Relaxed structures from a DFT study of S on C's site at the Si core of the basal 90° Shockley partial in SiC (P63mc)

They can include metastable forms and reference structures, such as a clean host or a free molecule. Learned potentials proposed many of the starting structures, and made any amorphous part.

The defect in the dipole's cell (C447SSi448, charge +1, net moment 1 μB), relaxed in r2SCAN:
896
Lattice="19.5527 -20.1928 -1.5565 17.7566 20.1928 1.5522 0 0 12.3107" pbc="T T T"
Si 8.976 -2.387 -0.185
C 8.89 -5.504 -0.063
C 17.586 -17.961 -0.013
Si 19.379 -17.338 -0.009
C 19.458 -15.447 -0.01
Si 15.942 -14.789 -0.011
Si 21.247 -14.822 -0.011
C 15.97 -12.902 -0.011
C 21.284 -12.92 -0.013
Si 14.206 -12.271 -0.012
Si 19.514 -12.286 -0.012
Si 24.853 -12.314 -0.019
C 14.204 -10.4 -0.013
C 19.52 -10.395 -0.011
C 24.864 -10.403 -0.013
Si 12.429 -9.788 -0.014
Si 17.742 -9.764 -0.011
Si 23.083 -9.758 -0.012
Si 28.431 -9.779 -0.011
C 12.411 -7.916 -0.019
C 17.719 -7.872 -0.01
C 28.436 -7.857 0.006
C 23.073 -7.846 -0.009
Si 8.883 -7.352 -0.035
Si 14.17 -7.282 -0.012
Si 19.487 -7.241 -0.009
Si 24.856 -7.208 -0.011
Si 30.233 -7.246 -0.021
C 14.128 -5.406 -0.009
C 19.431 -5.351 -0.007
C 24.818 -5.288 -0.001
C 30.299 -5.324 0.029
Si 10.645 -4.887 -0.019
Si 5.413 -4.812 -0.022
Si 15.871 -4.748 -0.007
Si 21.193 -4.707 -0.008
Si 32.099 -4.707 -0.001
Si 26.599 -4.63 0.031
C 10.653 -3.057 -0.009
C 5.495 -2.926 -0.019
C 15.77 -2.857 0.001
C 21.075 -2.81 -0.009
C 32.207 -2.788 -0.005
Si 13.985 -2.254 0.003
Si 3.797 -2.238 0.01
Si 19.254 -2.196 -0.005
Si 24.574 -2.105 0.03
C 13.782 -0.367 0.027
C 19.047 -0.311 -0.002
C 36.02 -0.301 -0.006
C 26.514 -2.68 0.117
C 4.059 -0.345 0.071
Si 5.937 0.243 0.122
Si 11.989 0.228 0.07
Si 30.523 -2.037 0.165
Si 27.146 0.557 0.386
Si 9.406 0.203 1.201
C 8.074 -3.028 1.362
Si 25.059 0.544 1.411
C 8.968 2.093 1.413
C 20.237 -17.978 1.533
C 22.122 -15.465 1.529
C 16.808 -15.43 1.527
Si 23.922 -14.852 1.522
Si 18.588 -14.805 1.527
C 13.325 -12.879 1.528
C 18.624 -12.91 1.527
C 23.954 -12.94 1.522
Si 16.858 -12.278 1.527
Si 22.179 -12.295 1.526
C 11.549 -10.409 1.526
C 16.859 -10.397 1.527
C 22.19 -10.394 1.527
C 27.537 -10.42 1.526
Si 9.772 -9.805 1.524
Si 15.084 -9.774 1.527
Si 20.407 -9.762 1.528
Si 25.76 -9.76 1.525
C 9.765 -7.942 1.511
C 15.062 -7.893 1.525
C 20.389 -7.862 1.53
C 25.761 -7.832 1.53
Si 11.529 -7.324 1.526
Si 16.822 -7.256 1.529
Si 22.163 -7.228 1.53
Si 27.548 -7.199 1.535
C 6.259 -5.456 1.515
C 11.508 -5.464 1.529
C 16.769 -5.371 1.532
C 22.111 -5.331 1.533
C 27.559 -5.26 1.542
Si 8.031 -4.877 1.457
Si 13.24 -4.787 1.529
Si 18.521 -4.726 1.532
Si 23.881 -4.681 1.537
Si 29.393 -4.667 1.541
C 2.896 -2.871 1.541
C 13.166 -2.897 1.541
C 18.406 -2.833 1.535
C 23.751 -2.782 1.548
Si 6.377 -2.358 1.525
Si 11.395 -2.311 1.526
Si 16.603 -2.216 1.542
Si 21.914 -2.172 1.539
Si 33.162 -2.169 1.549
C 21.679 -0.29 1.534
C 33.379 -0.277 1.506
Si 19.879 0.331 1.542
Si 35.181 0.343 1.528
Si 29.93 0.426 1.54
C 14.379 2.177 1.55
C 19.718 2.222 1.543
Si 5.186 2.796 1.544
Si 10.752 2.755 1.515
Si 16.149 2.821 1.546
Si 21.458 2.871 1.542
Si 31.863 2.906 1.546
C 5.25 4.696 1.535
C 10.688 4.657 1.53
C 16.066 4.711 1.542
C 21.392 4.753 1.546
C 31.922 4.785 1.543
Si 7.058 5.304 1.508
Si 12.469 5.311 1.539
Si 17.835 5.356 1.543
Si 28.424 5.463 1.548
C 7.077 7.226 1.527
C 12.445 7.221 1.54
C 17.798 7.25 1.543
C 23.117 7.286 1.548
C 28.425 7.325 1.542
Si 10.655 7.846 1.538
Si 16.013 7.867 1.543
Si 21.339 7.89 1.545
Si 26.649 7.919 1.548
C 10.659 9.763 1.543
C 16.009 9.763 1.544
C 21.329 9.767 1.542
C 26.643 9.778 1.538
Si 14.231 10.395 1.543
Si 19.559 10.396 1.543
Si 24.867 10.385 1.54
C 14.256 12.306 1.547
C 19.574 12.287 1.544
C 24.867 12.251 1.535
Si 16.045 12.926 1.547
Si 21.35 12.899 1.542
C 16.103 14.823 1.548
C 21.393 14.781 1.543
Si 17.901 15.448 1.549
C 29.463 -2.755 1.551
Si 27.657 -2.074 1.616
C 11.154 -0.422 1.592
C 1.351 -0.316 1.551
C 16.386 -0.331 1.559
Si 3.16 0.303 1.567
Si 14.565 0.284 1.583
C 3.357 2.195 1.551
C 30.083 2.303 1.561
C 24.903 2.394 1.552
Si 26.655 3.002 1.605
C 26.662 4.852 1.574
Si 23.141 5.41 1.553
C 18.015 17.346 1.555
Si 16.274 17.997 1.553
C 28.16 -0.228 1.729
C 6.748 -0.523 1.758
C 8.279 -0.528 2.471
Si 8.81 -2.358 2.905
Si 8.883 -7.339 3.045
C 8.879 -5.48 3.02
Si 10.618 -4.831 3.049
Si 24.671 -2.116 3.047
C 24.401 -0.235 3.003
C 30.826 -0.243 3.017
Si 7.943 2.717 2.971
C 7.955 4.639 3.026
C 17.579 -17.962 3.065
Si 19.373 -17.338 3.069
C 19.454 -15.446 3.067
Si 15.952 -14.777 3.067
Si 21.244 -14.821 3.066
C 15.977 -12.895 3.067
C 21.282 -12.919 3.064
Si 14.209 -12.273 3.068
Si 19.512 -12.286 3.066
Si 24.855 -12.314 3.058
C 14.206 -10.402 3.066
C 19.519 -10.395 3.067
C 24.866 -10.4 3.064
Si 12.431 -9.793 3.064
Si 17.741 -9.765 3.067
Si 23.084 -9.757 3.066
Si 28.433 -9.768 3.064
C 12.417 -7.926 3.059
C 17.718 -7.874 3.068
C 23.075 -7.844 3.068
C 28.443 -7.832 3.075
Si 14.172 -7.283 3.063
Si 19.486 -7.242 3.069
Si 24.857 -7.201 3.068
Si 30.239 -7.218 3.074
C 14.131 -5.407 3.064
C 19.43 -5.352 3.071
C 24.831 -5.286 3.069
C 30.269 -5.292 3.086
Si 5.414 -4.818 3.064
Si 15.87 -4.746 3.07
Si 21.192 -4.709 3.072
Si 32.097 -4.704 3.075
Si 26.62 -4.621 3.076
C 5.501 -2.941 3.072
C 10.576 -2.937 3.056
C 15.766 -2.854 3.078
C 21.068 -2.816 3.075
C 32.193 -2.801 3.08
C 26.572 -2.683 3.078
Si 3.793 -2.248 3.08
Si 13.976 -2.248 3.085
Si 19.251 -2.198 3.076
Si 30.425 -2.106 3.097
C 13.696 -0.367 3.14
C 3.978 -0.35 3.109
C 19.037 -0.315 3.074
C 36.013 -0.301 3.077
Si 5.771 0.24 3.145
Si 0.516 0.324 3.094
Si 17.238 0.312 3.086
Si 22.54 0.364 3.052
Si 32.575 0.369 3.055
C 6.071 2.13 3.067
C 11.661 2.118 3.086
C 17.066 2.204 3.082
C 22.348 2.25 3.082
C 32.713 2.26 3.077
C 27.524 2.382 3.148
Si 2.493 2.832 3.093
Si 13.45 2.781 3.089
Si 18.818 2.845 3.08
Si 24.062 2.936 3.103
Si 34.492 2.876 3.077
Si 29.273 3.012 3.095
C 13.376 4.679 3.08
C 18.738 4.731 3.081
C 24.027 4.805 3.102
C 29.298 4.858 3.083
Si 9.759 5.275 3.065
Si 15.155 5.333 3.082
Si 20.496 5.377 3.083
Si 31.07 5.443 3.082
Si 25.778 5.45 3.108
C 9.758 7.203 3.075
C 15.123 7.236 3.082
C 20.462 7.264 3.083
C 25.768 7.314 3.091
Si 7.977 7.854 3.071
Si 13.334 7.854 3.081
Si 18.682 7.879 3.082
Si 23.992 7.908 3.086
Si 29.309 7.923 3.082
C 13.336 9.76 3.083
C 18.673 9.765 3.082
C 23.983 9.772 3.08
Si 11.557 10.405 3.085
Si 16.9 10.397 3.082
Si 22.211 10.392 3.081
C 11.576 12.322 3.091
C 16.922 12.296 3.084
C 22.218 12.271 3.08
Si 13.37 12.938 3.086
Si 18.704 12.917 3.084
Si 23.992 12.869 3.073
C 13.425 14.846 3.09
C 18.759 14.807 3.086
Si 20.545 15.427 3.084
Si 15.236 15.459 3.09
C 15.352 17.362 3.093
Si 18.922 17.98 3.095
Si 11.818 0.218 3.187
Si 27.873 0.573 3.446
Si 8.342 0.212 4.293
C 8.06 -3.007 4.496
Si 29.971 0.553 4.47
C 8.797 2.08 4.502
C 20.235 -17.977 4.606
C 22.121 -15.463 4.603
C 16.806 -15.432 4.606
Si 18.587 -14.806 4.607
Si 23.921 -14.85 4.596
C 13.322 -12.886 4.607
C 18.623 -12.911 4.606
C 23.953 -12.938 4.597
Si 16.858 -12.278 4.606
Si 22.179 -12.295 4.602
C 11.549 -10.409 4.603
C 16.859 -10.396 4.606
C 22.19 -10.393 4.604
C 27.538 -10.412 4.599
Si 9.773 -9.806 4.598
Si 15.084 -9.773 4.605
Si 20.408 -9.76 4.605
Si 25.76 -9.756 4.603
C 9.765 -7.944 4.584
C 15.06 -7.89 4.604
C 20.391 -7.859 4.607
C 25.761 -7.829 4.608
Si 11.528 -7.322 4.589
Si 16.821 -7.256 4.606
Si 22.167 -7.223 4.607
Si 27.546 -7.183 4.613
C 6.26 -5.462 4.597
C 11.507 -5.458 4.582
C 16.768 -5.371 4.609
C 22.123 -5.323 4.609
C 27.536 -5.242 4.626
Si 8.023 -4.868 4.556
Si 13.246 -4.798 4.603
Si 18.52 -4.726 4.61
Si 23.9 -4.669 4.607
Si 29.343 -4.617 4.609
C 2.9 -2.866 4.621
C 13.18 -2.919 4.613
C 18.403 -2.834 4.613
C 23.805 -2.764 4.599
C 29.339 -2.632 4.602
Si 11.414 -2.365 4.626
Si 6.381 -2.299 4.608
Si 16.603 -2.217 4.617
Si 21.938 -2.171 4.603
Si 33.146 -2.172 4.608
C 1.369 -0.316 4.641
C 16.399 -0.332 4.624
C 21.685 -0.292 4.581
C 33.37 -0.28 4.606
Si 14.59 0.286 4.64
Si 19.881 0.33 4.602
Si 35.172 0.342 4.617
Si 25.11 0.393 4.6
C 3.372 2.189 4.634
C 14.395 2.179 4.623
C 19.715 2.222 4.617
C 24.954 2.288 4.633
C 30.141 2.398 4.621
Si 10.683 2.682 4.598
Si 5.206 2.781 4.627
Si 16.156 2.824 4.621
Si 21.455 2.869 4.618
Si 31.894 2.945 4.617
C 10.655 4.616 4.61
C 5.257 4.686 4.615
C 16.07 4.713 4.62
C 21.39 4.753 4.621
C 26.66 4.837 4.65
C 31.941 4.813 4.619
Si 7.064 5.291 4.588
Si 12.451 5.292 4.616
Si 17.837 5.357 4.62
Si 23.136 5.421 4.628
Si 28.423 5.456 4.631
C 7.079 7.218 4.605
C 12.436 7.212 4.618
C 17.799 7.252 4.621
C 23.113 7.293 4.625
C 28.424 7.32 4.623
Si 10.652 7.848 4.615
Si 16.014 7.868 4.62
Si 21.338 7.893 4.622
Si 26.649 7.919 4.627
C 10.657 9.766 4.62
C 16.009 9.764 4.621
C 21.328 9.768 4.62
C 26.643 9.776 4.616
Si 14.232 10.399 4.621
Si 19.558 10.396 4.621
Si 24.868 10.387 4.617
C 14.257 12.308 4.624
C 19.574 12.286 4.622
C 24.868 12.256 4.612
Si 16.046 12.926 4.624
Si 21.349 12.898 4.62
C 16.105 14.823 4.627
C 21.393 14.779 4.621
Si 17.902 15.449 4.627
C 18.017 17.349 4.633
Si 16.273 17.996 4.634
Si 27.375 -2.059 4.674
C 6.596 -0.403 4.687
Si 3.188 0.299 4.667
Si 26.663 2.979 4.676
C 11.024 -0.535 4.836
C 26.891 -0.228 4.799
C 9.483 -0.556 5.513
Si 8.976 -2.387 5.97
C 17.585 -17.961 6.14
Si 19.379 -17.338 6.145
C 19.458 -15.447 6.145
Si 15.942 -14.789 6.144
Si 21.247 -14.822 6.144
C 15.97 -12.902 6.144
C 21.284 -12.92 6.142
Si 14.206 -12.271 6.144
Si 19.513 -12.286 6.143
Si 24.853 -12.312 6.135
C 14.204 -10.4 6.143
C 19.52 -10.394 6.144
C 24.865 -10.399 6.14
Si 12.428 -9.788 6.142
Si 17.742 -9.764 6.144
Si 23.083 -9.756 6.143
Si 28.433 -9.768 6.14
C 12.411 -7.916 6.136
C 17.719 -7.872 6.145
C 23.075 -7.843 6.146
C 28.443 -7.832 6.146
Si 8.883 -7.352 6.12
Si 14.169 -7.282 6.143
Si 19.487 -7.241 6.146
Si 24.856 -7.2 6.147
Si 30.239 -7.218 6.14
C 8.89 -5.504 6.092
C 14.128 -5.406 6.146
C 19.432 -5.351 6.147
C 30.267 -5.292 6.132
Si 10.645 -4.887 6.136
Si 5.413 -4.812 6.134
Si 15.871 -4.748 6.149
Si 21.194 -4.707 6.145
Si 32.09 -4.696 6.143
C 10.653 -3.057 6.146
C 5.496 -2.926 6.136
C 21.075 -2.811 6.141
C 32.174 -2.781 6.136
Si 19.254 -2.197 6.148
Si 30.387 -2.101 6.096
C 24.227 -0.257 6.104
C 36.023 -0.302 6.147
C 30.646 -0.209 6.072
Si 22.478 0.355 6.129
Si 32.509 0.381 6.12
C 11.688 2.119 6.141
Si 7.955 2.72 6.09
C 7.958 4.642 6.125
Si 9.759 5.278 6.144
Si 7.978 7.858 6.146
C 24.829 -5.283 6.153
Si 26.617 -4.619 6.186
C 15.769 -2.857 6.156
C 26.565 -2.681 6.248
Si 13.985 -2.254 6.158
Si 3.798 -2.238 6.166
Si 24.63 -2.111 6.165
C 13.781 -0.367 6.182
C 4.06 -0.346 6.226
C 19.047 -0.312 6.152
Si 11.989 0.228 6.226
Si 0.512 0.325 6.166
Si 17.232 0.312 6.165
C 6.101 2.139 6.183
C 17.063 2.204 6.162
C 22.341 2.249 6.152
C 32.701 2.262 6.154
C 27.512 2.358 6.228
Si 2.491 2.835 6.166
Si 13.463 2.793 6.153
Si 18.818 2.843 6.158
Si 24.058 2.94 6.155
Si 34.488 2.874 6.157
Si 29.264 2.961 6.172
C 13.381 4.686 6.155
C 18.738 4.73 6.159
C 24.025 4.806 6.159
C 29.291 4.827 6.168
Si 15.158 5.337 6.156
Si 20.496 5.376 6.16
Si 25.779 5.447 6.181
Si 31.063 5.432 6.159
C 9.758 7.205 6.152
C 15.124 7.239 6.158
C 20.462 7.263 6.16
C 25.768 7.312 6.168
Si 13.334 7.855 6.156
Si 18.682 7.878 6.16
Si 23.992 7.907 6.163
Si 29.31 7.924 6.16
C 13.335 9.761 6.158
C 18.673 9.765 6.16
C 23.984 9.772 6.157
Si 11.556 10.407 6.158
Si 16.9 10.397 6.16
Si 22.211 10.391 6.158
C 11.578 12.328 6.163
C 16.923 12.296 6.162
C 22.219 12.27 6.158
Si 13.374 12.941 6.164
Si 18.705 12.917 6.161
Si 23.993 12.866 6.153
C 13.425 14.846 6.167
C 18.761 14.808 6.164
Si 20.547 15.43 6.163
Si 15.235 15.462 6.166
C 15.347 17.364 6.169
Si 18.927 17.981 6.174
Si 5.937 0.243 6.278
Si 27.162 0.545 6.527
Si 9.406 0.203 7.356
C 8.074 -3.028 7.518
Si 8.031 -4.877 7.612
Si 25.066 0.542 7.56
C 8.968 2.093 7.568
C 20.237 -17.978 7.688
C 22.122 -15.465 7.684
C 16.81 -15.427 7.682
Si 23.922 -14.852 7.676
Si 18.589 -14.803 7.682
C 13.325 -12.881 7.683
C 18.624 -12.91 7.682
C 23.954 -12.94 7.675
Si 16.858 -12.278 7.682
Si 22.18 -12.295 7.68
C 11.549 -10.409 7.682
C 16.859 -10.397 7.682
C 22.19 -10.394 7.681
C 27.537 -10.42 7.674
Si 9.772 -9.805 7.679
Si 15.084 -9.774 7.682
Si 20.408 -9.761 7.683
Si 25.76 -9.76 7.68
C 9.765 -7.942 7.666
C 15.062 -7.893 7.681
C 20.389 -7.861 7.684
C 25.761 -7.832 7.684
Si 11.529 -7.324 7.681
Si 16.822 -7.256 7.684
Si 22.164 -7.227 7.685
Si 27.549 -7.199 7.689
C 6.259 -5.456 7.671
C 11.508 -5.464 7.684
C 16.769 -5.371 7.687
C 22.112 -5.331 7.686
C 27.56 -5.26 7.708
Si 13.24 -4.787 7.685
Si 18.521 -4.726 7.686
Si 23.882 -4.681 7.686
Si 29.395 -4.666 7.68
C 2.896 -2.871 7.696
C 13.166 -2.897 7.697
C 18.406 -2.833 7.689
C 23.753 -2.782 7.68
C 29.465 -2.754 7.667
Si 6.377 -2.358 7.681
Si 11.395 -2.311 7.681
Si 16.603 -2.216 7.696
Si 21.916 -2.173 7.683
Si 33.165 -2.168 7.657
C 11.154 -0.422 7.747
C 1.352 -0.316 7.705
C 16.386 -0.331 7.713
C 21.679 -0.29 7.682
C 33.377 -0.276 7.65
Si 3.16 0.303 7.723
Si 14.565 0.284 7.738
Si 19.88 0.331 7.693
Si 35.181 0.343 7.676
Si 29.925 0.429 7.657
C 3.357 2.194 7.706
C 14.379 2.177 7.705
C 19.718 2.222 7.696
C 30.083 2.305 7.709
C 24.906 2.391 7.709
Si 5.186 2.796 7.699
Si 10.752 2.755 7.67
Si 16.149 2.821 7.7
Si 21.459 2.87 7.693
Si 31.863 2.906 7.696
C 5.25 4.696 7.69
C 10.688 4.657 7.686
C 16.066 4.712 7.697
C 21.392 4.753 7.699
C 26.663 4.848 7.73
C 31.922 4.786 7.698
Si 7.057 5.304 7.663
Si 12.468 5.312 7.694
Si 17.834 5.356 7.697
Si 23.141 5.41 7.705
Si 28.424 5.463 7.704
C 7.076 7.225 7.68
C 12.444 7.223 7.695
C 17.798 7.251 7.698
C 23.117 7.286 7.702
C 28.425 7.324 7.699
Si 10.654 7.847 7.692
Si 16.013 7.868 7.698
Si 21.339 7.89 7.699
Si 26.649 7.919 7.704
C 10.657 9.765 7.695
C 16.009 9.763 7.699
C 21.329 9.767 7.698
C 26.644 9.778 7.694
Si 14.232 10.396 7.698
Si 19.559 10.396 7.699
Si 24.867 10.385 7.695
C 14.257 12.305 7.7
C 19.575 12.287 7.7
C 24.867 12.251 7.69
Si 16.046 12.925 7.701
Si 21.35 12.899 7.697
C 16.105 14.822 7.702
C 21.394 14.78 7.698
Si 17.902 15.448 7.703
C 18.018 17.345 7.708
Si 16.278 17.996 7.702
Si 27.656 -2.077 7.753
Si 26.658 2.997 7.758
C 6.748 -0.523 7.913
C 28.162 -0.232 7.895
C 8.279 -0.528 8.627
Si 30.569 -2.035 9.018
Si 8.81 -2.358 9.061
C 30.845 -0.21 9.142
Si 7.943 2.717 9.126
C 17.581 -17.959 9.221
Si 19.375 -17.336 9.224
C 19.455 -15.445 9.222
Si 15.952 -14.778 9.222
Si 21.245 -14.821 9.221
C 15.977 -12.895 9.222
C 21.283 -12.919 9.219
Si 14.208 -12.274 9.223
Si 19.513 -12.286 9.221
Si 24.855 -12.316 9.212
C 14.206 -10.403 9.222
C 19.52 -10.395 9.222
C 24.865 -10.403 9.217
Si 12.431 -9.793 9.22
Si 17.741 -9.765 9.222
Si 23.083 -9.759 9.221
Si 28.43 -9.778 9.214
C 12.417 -7.926 9.215
C 17.718 -7.874 9.223
C 28.436 -7.857 9.214
C 23.073 -7.846 9.223
Si 8.883 -7.339 9.201
Si 14.172 -7.283 9.218
Si 19.486 -7.242 9.223
Si 24.857 -7.208 9.226
Si 30.233 -7.245 9.235
C 8.879 -5.48 9.175
C 14.131 -5.407 9.219
C 19.43 -5.352 9.226
C 24.822 -5.29 9.224
C 30.301 -5.323 9.19
Si 5.413 -4.818 9.22
Si 10.618 -4.831 9.204
Si 15.871 -4.746 9.226
Si 21.191 -4.709 9.225
Si 32.106 -4.713 9.219
Si 26.603 -4.631 9.232
C 5.501 -2.941 9.228
C 10.576 -2.937 9.211
C 15.767 -2.853 9.233
C 21.069 -2.815 9.224
C 32.23 -2.804 9.22
C 26.524 -2.679 9.213
Si 3.792 -2.248 9.235
Si 13.976 -2.248 9.24
Si 19.251 -2.198 9.229
Si 24.621 -2.109 9.182
C 19.037 -0.314 9.227
C 36.01 -0.299 9.229
C 24.383 -0.227 9.155
Si 0.516 0.324 9.248
Si 17.238 0.312 9.24
Si 22.527 0.369 9.201
Si 32.596 0.388 9.198
C 6.071 2.13 9.222
C 11.661 2.118 9.241
C 17.065 2.204 9.237
C 22.344 2.253 9.235
C 32.719 2.269 9.229
Si 2.494 2.832 9.248
Si 13.451 2.78 9.244
Si 18.817 2.846 9.233
Si 34.497 2.881 9.231
Si 29.277 3.005 9.25
C 7.955 4.639 9.181
C 13.376 4.679 9.235
C 18.738 4.731 9.236
C 29.299 4.852 9.24
Si 9.759 5.275 9.22
Si 15.156 5.333 9.237
Si 20.495 5.377 9.237
Si 31.07 5.441 9.237
C 9.758 7.203 9.229
C 15.123 7.236 9.237
C 20.462 7.264 9.238
C 25.768 7.314 9.246
Si 7.977 7.854 9.222
Si 13.334 7.854 9.237
Si 18.682 7.879 9.237
Si 23.991 7.907 9.241
Si 29.31 7.922 9.238
C 13.336 9.76 9.237
C 18.673 9.765 9.237
C 23.983 9.772 9.235
Si 11.557 10.406 9.232
Si 16.9 10.397 9.238
Si 22.211 10.392 9.236
C 11.576 12.323 9.234
C 16.922 12.296 9.239
C 22.218 12.271 9.235
Si 13.37 12.939 9.237
Si 18.704 12.917 9.239
Si 23.992 12.869 9.229
C 13.425 14.846 9.235
C 18.759 14.808 9.242
Si 20.545 15.427 9.24
Si 15.237 15.459 9.239
C 15.353 17.362 9.238
Si 18.923 17.98 9.249
C 13.696 -0.367 9.295
C 3.977 -0.35 9.265
Si 5.771 0.24 9.301
Si 11.818 0.218 9.342
C 27.526 2.376 9.308
Si 24.056 2.944 9.252
C 24.025 4.809 9.254
Si 25.778 5.451 9.262
Si 27.868 0.568 9.597
Si 8.342 0.212 10.448
Si 29.976 0.531 10.633
C 9.766 -7.945 10.739
Si 11.528 -7.322 10.744
C 11.507 -5.458 10.737
Si 8.023 -4.868 10.711
C 8.06 -3.007 10.651
S 29.288 -2.59 10.748
C 21.679 -0.289 10.736
C 8.797 2.08 10.658
Si 7.065 5.291 10.743
C 20.235 -17.976 10.762
C 22.121 -15.463 10.758
C 16.808 -15.429 10.761
Si 23.922 -14.85 10.752
Si 18.588 -14.805 10.762
C 13.322 -12.888 10.762
C 18.624 -12.911 10.761
C 23.954 -12.939 10.752
Si 16.858 -12.278 10.762
Si 22.179 -12.295 10.757
C 11.549 -10.409 10.758
C 16.859 -10.396 10.762
C 22.19 -10.395 10.76
C 27.537 -10.418 10.755
Si 9.773 -9.806 10.754
Si 15.084 -9.773 10.76
Si 20.408 -9.761 10.761
Si 25.756 -9.763 10.758
C 15.061 -7.89 10.759
C 20.39 -7.86 10.762
C 25.756 -7.845 10.763
Si 16.821 -7.255 10.762
Si 22.166 -7.225 10.762
Si 27.558 -7.214 10.768
C 6.26 -5.462 10.752
C 16.768 -5.371 10.764
C 22.118 -5.325 10.764
C 27.483 -5.272 10.782
Si 29.342 -5.136 10.766
Si 13.247 -4.798 10.759
Si 18.521 -4.726 10.765
Si 23.893 -4.673 10.763
C 2.898 -2.865 10.776
C 13.181 -2.918 10.768
C 18.405 -2.833 10.768
C 23.79 -2.763 10.754
Si 11.414 -2.365 10.781
Si 6.38 -2.299 10.764
Si 16.605 -2.217 10.772
Si 21.925 -2.169 10.758
Si 33.159 -2.157 10.764
Si 27.046 -1.973 10.835
C 6.596 -0.403 10.843
C 1.366 -0.316 10.796
C 16.4 -0.331 10.779
C 33.371 -0.269 10.76
Si 3.187 0.299 10.822
Si 14.591 0.286 10.795
Si 19.877 0.331 10.757
Si 35.178 0.346 10.772
Si 25.059 0.429 10.753
C 3.371 2.189 10.789
C 14.395 2.179 10.778
C 19.712 2.222 10.772
C 24.939 2.308 10.787
C 30.144 2.38 10.777
Si 10.683 2.682 10.754
Si 5.206 2.781 10.783
Si 16.157 2.824 10.776
Si 21.451 2.872 10.773
Si 31.897 2.942 10.773
Si 26.659 2.981 10.832
C 10.655 4.616 10.765
C 5.257 4.686 10.77
C 16.07 4.713 10.775
C 21.389 4.755 10.776
C 26.659 4.837 10.804
C 31.94 4.81 10.774
Si 12.452 5.291 10.771
Si 17.837 5.357 10.775
Si 23.134 5.423 10.782
Si 28.423 5.453 10.787
C 7.08 7.218 10.759
C 12.436 7.21 10.773
C 17.799 7.251 10.776
C 23.113 7.294 10.779
C 28.425 7.317 10.779
Si 10.653 7.846 10.769
Si 16.014 7.868 10.775
Si 21.337 7.893 10.777
Si 26.65 7.918 10.782
C 10.659 9.764 10.772
C 16.009 9.764 10.776
C 21.327 9.769 10.775
C 26.643 9.776 10.771
Si 14.232 10.397 10.776
Si 19.557 10.397 10.776
Si 24.868 10.387 10.772
C 14.256 12.309 10.777
C 19.573 12.287 10.777
C 24.868 12.256 10.767
Si 16.045 12.927 10.778
Si 21.349 12.898 10.775
C 16.102 14.825 10.781
C 21.392 14.779 10.777
Si 17.901 15.45 10.781
C 18.014 17.349 10.787
Si 16.271 17.998 10.783
C 11.024 -0.535 10.991
C 26.831 -0.174 10.951
C 9.483 -0.556 11.668
Si 7.954 2.721 12.245
C 24.211 -0.249 12.264
C 30.681 -0.188 12.26
Si 0.511 0.325 12.322
Si 17.232 0.312 12.322
Si 22.464 0.36 12.289
Si 32.533 0.395 12.289
C 6.101 2.139 12.338
C 11.688 2.119 12.297
C 17.063 2.204 12.318
C 22.335 2.252 12.309
C 32.708 2.269 12.313
Si 2.491 2.835 12.322
Si 13.463 2.792 12.308
Si 18.817 2.843 12.315
Si 24.05 2.948 12.314
Si 34.493 2.878 12.314
Si 29.265 2.953 12.33
C 7.958 4.642 12.28
C 13.381 4.685 12.311
C 18.738 4.73 12.315
C 24.022 4.811 12.316
C 29.292 4.821 12.322
Si 9.759 5.278 12.299
Si 15.159 5.336 12.312
Si 20.496 5.376 12.316
Si 25.777 5.449 12.337
Si 31.063 5.43 12.315
C 9.759 7.205 12.307
C 15.125 7.236 12.313
C 20.462 7.264 12.316
C 25.768 7.313 12.322
Si 7.978 7.855 12.302
Si 13.336 7.851 12.311
Si 18.682 7.878 12.315
Si 23.991 7.907 12.319
Si 29.31 7.924 12.315
C 13.338 9.755 12.313
C 18.673 9.765 12.315
C 23.983 9.772 12.312
Si 11.561 10.397 12.314
Si 16.9 10.397 12.315
Si 22.211 10.392 12.314
C 11.59 12.309 12.318
C 16.921 12.297 12.317
C 22.218 12.27 12.313
Si 13.375 12.936 12.319
Si 18.703 12.917 12.317
Si 23.993 12.866 12.308
C 13.423 14.85 12.322
C 18.759 14.809 12.319
Si 20.546 15.43 12.318
Si 15.236 15.464 12.321
C 15.348 17.367 12.324
Si 18.924 17.981 12.33
C 27.509 2.359 12.383
